Relaxed structures: Pnnm FeP2(010) on P3221 SiO2(01-11)

5 cells of FeP2(010) on 2 of SiO2(01-11), with [100] along [2-1-10]; the film is strained by +0.9% and −0.9% in the plane and +0.2% along its normal. The learned potential PET-MAD placed the film on the substrate, for up to three pairs of terminations. DFT then relaxed up to 6 Å on each side of the interface, with the rest of the substrate held and the rest of the film rigid, and the same atoms of each slab alone.

The interface (40 Fe, 72 O, 80 P and 36 Si atoms), relaxed in r2SCAN+rVV10:
228
Lattice="4.874 0 0 0 13.6808 0 0 0 56" pbc="T T F"
O 3.545 5.478 7.334
O 1.108 12.318 7.334
O 1.809 3.472 8.133
O 4.245 10.313 8.133
Si 2.731 4.816 8.448
Si 0.294 11.656 8.448
O 4.761 1.616 8.598
O 2.324 8.456 8.598
Si 1.31 2.265 9.018
Si 3.747 9.106 9.018
O 2.303 0.99 9.147
O 4.74 7.83 9.147
O 1.646 5.864 9.237
O 4.083 12.705 9.237
Si 3.807 0.562 9.303
Si 1.37 7.403 9.303
O 3.58 4.306 9.806
O 1.143 11.146 9.806
O 1.1 2.708 10.579
O 3.537 9.549 10.579
O 4.152 0.84 11.249
O 1.715 7.68 11.249
Si 3.594 4.703 11.337
Si 1.157 11.543 11.337
O 4.586 5.973 11.621
O 2.149 12.813 11.621
Si 0.173 2.236 11.771
Si 2.61 9.077 11.771
O 2.179 5.136 11.972
O 4.616 11.976 11.972
O 4.017 3.386 12.2
Si 1.16 6.329 12.191
O 1.58 10.226 12.2
Si 3.597 13.17 12.191
O 1.107 1.922 13.027
O 3.544 8.762 13.027
O 1.107 6.646 13.767
O 3.544 13.487 13.767
Si 1.132 2.183 14.622
Si 3.569 9.024 14.622
O 4.112 5.115 14.77
O 1.675 11.955 14.77
O 2.092 3.444 14.943
O 4.529 10.285 14.943
Si 0.173 6.402 15.058
Si 2.61 13.242 15.058
O 4.529 2.519 15.173
O 2.092 9.36 15.173
O 1.675 0.849 15.345
O 4.112 7.689 15.345
Si 3.569 3.78 15.493
Si 1.132 10.621 15.493
O 1.107 6.158 16.348
O 3.544 12.998 16.348
O 3.544 4.042 17.089
O 1.107 10.882 17.089
Si 1.132 6.419 17.944
Si 3.569 13.259 17.944
O 1.675 2.51 18.092
O 4.112 9.351 18.092
O 4.529 0.84 18.264
O 2.092 7.68 18.264
Si 2.61 3.797 18.379
Si 0.173 10.638 18.379
O 4.529 6.755 18.494
O 2.092 13.595 18.494
O 1.675 5.085 18.666
O 4.112 11.925 18.666
Si 1.132 1.176 18.815
Si 3.569 8.016 18.815
O 3.544 3.553 19.67
O 1.107 10.393 19.67
O 1.107 1.437 20.41
O 3.544 8.277 20.41
Si 3.587 3.84 21.271
Si 1.107 10.651 21.269
O 4.062 13.596 21.34
O 1.717 6.742 21.513
O 4.557 5.086 21.617
O 2.049 11.931 21.578
Si 0.134 1.187 21.678
Si 2.631 8.057 21.733
O 2.093 4.138 21.771
O 4.491 11.001 21.776
O 4.114 2.489 21.975
O 1.653 9.323 21.97
Si 3.539 12.265 22.089
Si 1.166 5.39 22.208
O 0.982 0.876 23.009
O 3.624 7.933 22.981
O 3.523 12.552 23.686
O 1.213 5.518 23.808
Si 1.21 1.176 24.573
O 3.965 4.263 24.608
Si 3.632 8.135 24.593
O 2.373 2.264 24.687
O 1.673 10.904 24.71
Si 2.579 12.188 24.935
O 4.556 9.4 24.995
Si 0.207 5.386 25.086
O 2.092 8.378 25.073
O 4.333 6.817 25.182
O 1.603 13.445 25.273
O 4.826 1.799 25.368
Si 3.643 2.917 25.413
Si 1.164 9.641 25.665
O 3.587 11.864 26.212
O 0.814 4.827 26.432
P 3.058 0.631 27.648
P 3.064 3.298 27.616
P 3.057 6.136 27.569
P 3.153 8.645 27.622
P 3.05 11.545 27.696
Fe 1.552 10.084 28.192
Fe 1.481 4.695 28.329
Fe 1.505 12.922 28.422
Fe 1.488 1.927 28.458
Fe 1.486 7.406 28.49
P 4.75 3.338 29.039
P 4.797 11.46 28.992
P 4.731 0.585 29.099
P 4.707 6.053 29.063
P 4.75 8.779 29.083
P 2.314 10.119 30.346
P 2.292 1.942 30.437
P 2.291 4.684 30.373
P 2.297 7.409 30.444
P 2.301 12.87 30.419
Fe 3.887 3.306 31.122
Fe 3.901 11.499 31.104
Fe 3.901 0.561 31.157
Fe 3.897 6.03 31.152
Fe 3.911 8.789 31.157
P 0.61 1.94 31.89
P 0.63 4.675 31.868
P 0.616 7.405 31.897
P 0.644 10.138 31.855
P 0.618 12.868 31.879
P 3.071 0.566 33.214
P 3.071 3.302 33.214
P 3.071 6.038 33.214
P 3.071 8.774 33.214
P 3.071 11.511 33.214
Fe 1.467 1.932 33.952
Fe 1.467 4.668 33.952
Fe 1.467 7.404 33.952
Fe 1.467 10.14 33.952
Fe 1.467 12.876 33.952
P 4.737 0.565 34.692
P 4.737 3.301 34.692
P 4.737 6.037 34.692
P 4.737 8.774 34.692
P 4.737 11.51 34.692
P 2.299 1.935 36.028
P 2.299 4.671 36.028
P 2.299 7.407 36.028
P 2.299 10.143 36.028
P 2.299 12.88 36.028
Fe 3.902 0.565 36.769
Fe 3.902 3.301 36.769
Fe 3.902 6.037 36.769
Fe 3.902 8.774 36.769
Fe 3.902 11.51 36.769
P 0.635 1.933 37.504
P 0.635 4.669 37.504
P 0.635 7.405 37.504
P 0.635 10.141 37.504
P 0.635 12.877 37.504
P 3.071 0.566 38.845
P 3.071 3.302 38.845
P 3.071 6.038 38.845
P 3.071 8.774 38.845
P 3.071 11.511 38.845
Fe 1.467 1.932 39.583
Fe 1.467 4.668 39.583
Fe 1.467 7.404 39.583
Fe 1.467 10.14 39.583
Fe 1.467 12.876 39.583
P 4.737 0.565 40.323
P 4.737 3.301 40.323
P 4.737 6.037 40.323
P 4.737 8.774 40.323
P 4.737 11.51 40.323
P 2.299 1.935 41.658
P 2.299 4.671 41.658
P 2.299 7.407 41.658
P 2.299 10.143 41.658
P 2.299 12.88 41.658
Fe 3.902 0.565 42.4
Fe 3.902 3.301 42.4
Fe 3.902 6.037 42.4
Fe 3.902 8.774 42.4
Fe 3.902 11.51 42.4
P 0.635 1.933 43.135
P 0.635 4.669 43.135
P 0.635 7.405 43.135
P 0.635 10.141 43.135
P 0.635 12.877 43.135
P 3.058 0.568 44.459
P 3.058 3.304 44.459
P 3.058 6.04 44.459
P 3.058 8.776 44.459
P 3.058 11.512 44.459
Fe 1.47 1.935 45.19
Fe 1.47 4.671 45.19
Fe 1.47 7.407 45.19
Fe 1.47 10.143 45.19
Fe 1.47 12.879 45.19
P 4.745 0.567 45.914
P 4.745 3.303 45.914
P 4.745 6.039 45.914
P 4.745 8.775 45.914
P 4.745 11.511 45.914
P 2.355 1.939 47.274
P 2.355 4.675 47.274
P 2.355 7.412 47.274
P 2.355 10.148 47.274
P 2.355 12.884 47.274
Fe 3.979 0.568 47.899
Fe 3.979 3.304 47.899
Fe 3.979 6.041 47.899
Fe 3.979 8.777 47.899
Fe 3.979 11.513 47.899
P 0.662 1.943 48.731
P 0.662 4.679 48.731
P 0.662 7.415 48.731
P 0.662 10.151 48.731
P 0.662 12.887 48.731

The strained slab of Pnnm FeP2(010) alone (40 Fe and 80 P atoms), relaxed in r2SCAN+rVV10:
120
Lattice="4.874 0 0 0 13.6808 0 0 0 34.56" pbc="T T F"
P 3.053 0.592 6.62
P 3.053 3.327 6.621
P 3.052 6.064 6.618
P 3.053 8.8 6.621
P 3.053 11.535 6.619
Fe 1.498 1.959 7.539
Fe 1.499 4.696 7.539
Fe 1.499 7.431 7.539
Fe 1.498 10.168 7.539
Fe 1.499 12.904 7.538
P 4.705 0.591 8.134
P 4.705 3.327 8.134
P 4.704 6.063 8.134
P 4.705 8.799 8.134
P 4.704 11.536 8.134
P 2.283 1.959 9.514
P 2.283 4.695 9.514
P 2.283 7.431 9.514
P 2.283 10.168 9.514
P 2.283 12.904 9.514
Fe 3.878 0.591 10.245
Fe 3.878 3.327 10.245
Fe 3.878 6.063 10.245
Fe 3.878 8.8 10.245
Fe 3.878 11.536 10.245
P 0.602 1.959 10.98
P 0.602 4.695 10.98
P 0.602 7.431 10.98
P 0.602 10.167 10.98
P 0.602 12.903 10.98
P 3.052 0.593 12.319
P 3.052 3.329 12.319
P 3.052 6.065 12.319
P 3.052 8.801 12.319
P 3.052 11.537 12.319
Fe 1.448 1.958 13.057
Fe 1.448 4.694 13.057
Fe 1.448 7.431 13.057
Fe 1.448 10.167 13.057
Fe 1.448 12.903 13.057
P 4.718 0.592 13.797
P 4.718 3.328 13.797
P 4.718 6.064 13.797
P 4.718 8.8 13.797
P 4.718 11.536 13.797
P 2.28 1.962 15.133
P 2.28 4.698 15.133
P 2.28 7.434 15.133
P 2.28 10.17 15.133
P 2.28 12.906 15.133
Fe 3.883 0.592 15.874
Fe 3.883 3.328 15.874
Fe 3.883 6.064 15.874
Fe 3.883 8.8 15.874
Fe 3.883 11.536 15.874
P 0.616 1.959 16.609
P 0.616 4.695 16.609
P 0.616 7.432 16.609
P 0.616 10.168 16.609
P 0.616 12.904 16.609
P 3.052 0.593 17.95
P 3.052 3.329 17.95
P 3.052 6.065 17.95
P 3.052 8.801 17.95
P 3.052 11.537 17.95
Fe 1.448 1.958 18.688
Fe 1.448 4.694 18.688
Fe 1.448 7.431 18.688
Fe 1.448 10.167 18.688
Fe 1.448 12.903 18.688
P 4.718 0.592 19.428
P 4.718 3.328 19.428
P 4.718 6.064 19.428
P 4.718 8.8 19.428
P 4.718 11.536 19.428
P 2.28 1.962 20.764
P 2.28 4.698 20.764
P 2.28 7.434 20.764
P 2.28 10.17 20.764
P 2.28 12.906 20.764
Fe 3.883 0.592 21.505
Fe 3.883 3.328 21.505
Fe 3.883 6.064 21.505
Fe 3.883 8.8 21.505
Fe 3.883 11.536 21.505
P 0.616 1.959 22.24
P 0.616 4.695 22.24
P 0.616 7.432 22.24
P 0.616 10.168 22.24
P 0.616 12.904 22.24
P 3.04 0.594 23.564
P 3.04 3.33 23.564
P 3.04 6.067 23.564
P 3.04 8.803 23.564
P 3.04 11.539 23.564
Fe 1.452 1.962 24.294
Fe 1.452 4.698 24.294
Fe 1.452 7.434 24.294
Fe 1.452 10.17 24.294
Fe 1.452 12.906 24.294
P 4.726 0.594 25.019
P 4.726 3.33 25.019
P 4.726 6.066 25.019
P 4.726 8.802 25.019
P 4.726 11.538 25.019
P 2.336 1.966 26.379
P 2.336 4.702 26.379
P 2.336 7.438 26.379
P 2.336 10.174 26.379
P 2.336 12.911 26.379
Fe 3.96 0.595 27.004
Fe 3.96 3.331 27.004
Fe 3.96 6.067 27.004
Fe 3.96 8.803 27.004
Fe 3.96 11.54 27.004
P 0.644 1.969 27.836
P 0.644 4.705 27.836
P 0.644 7.442 27.836
P 0.644 10.178 27.836
P 0.644 12.914 27.836
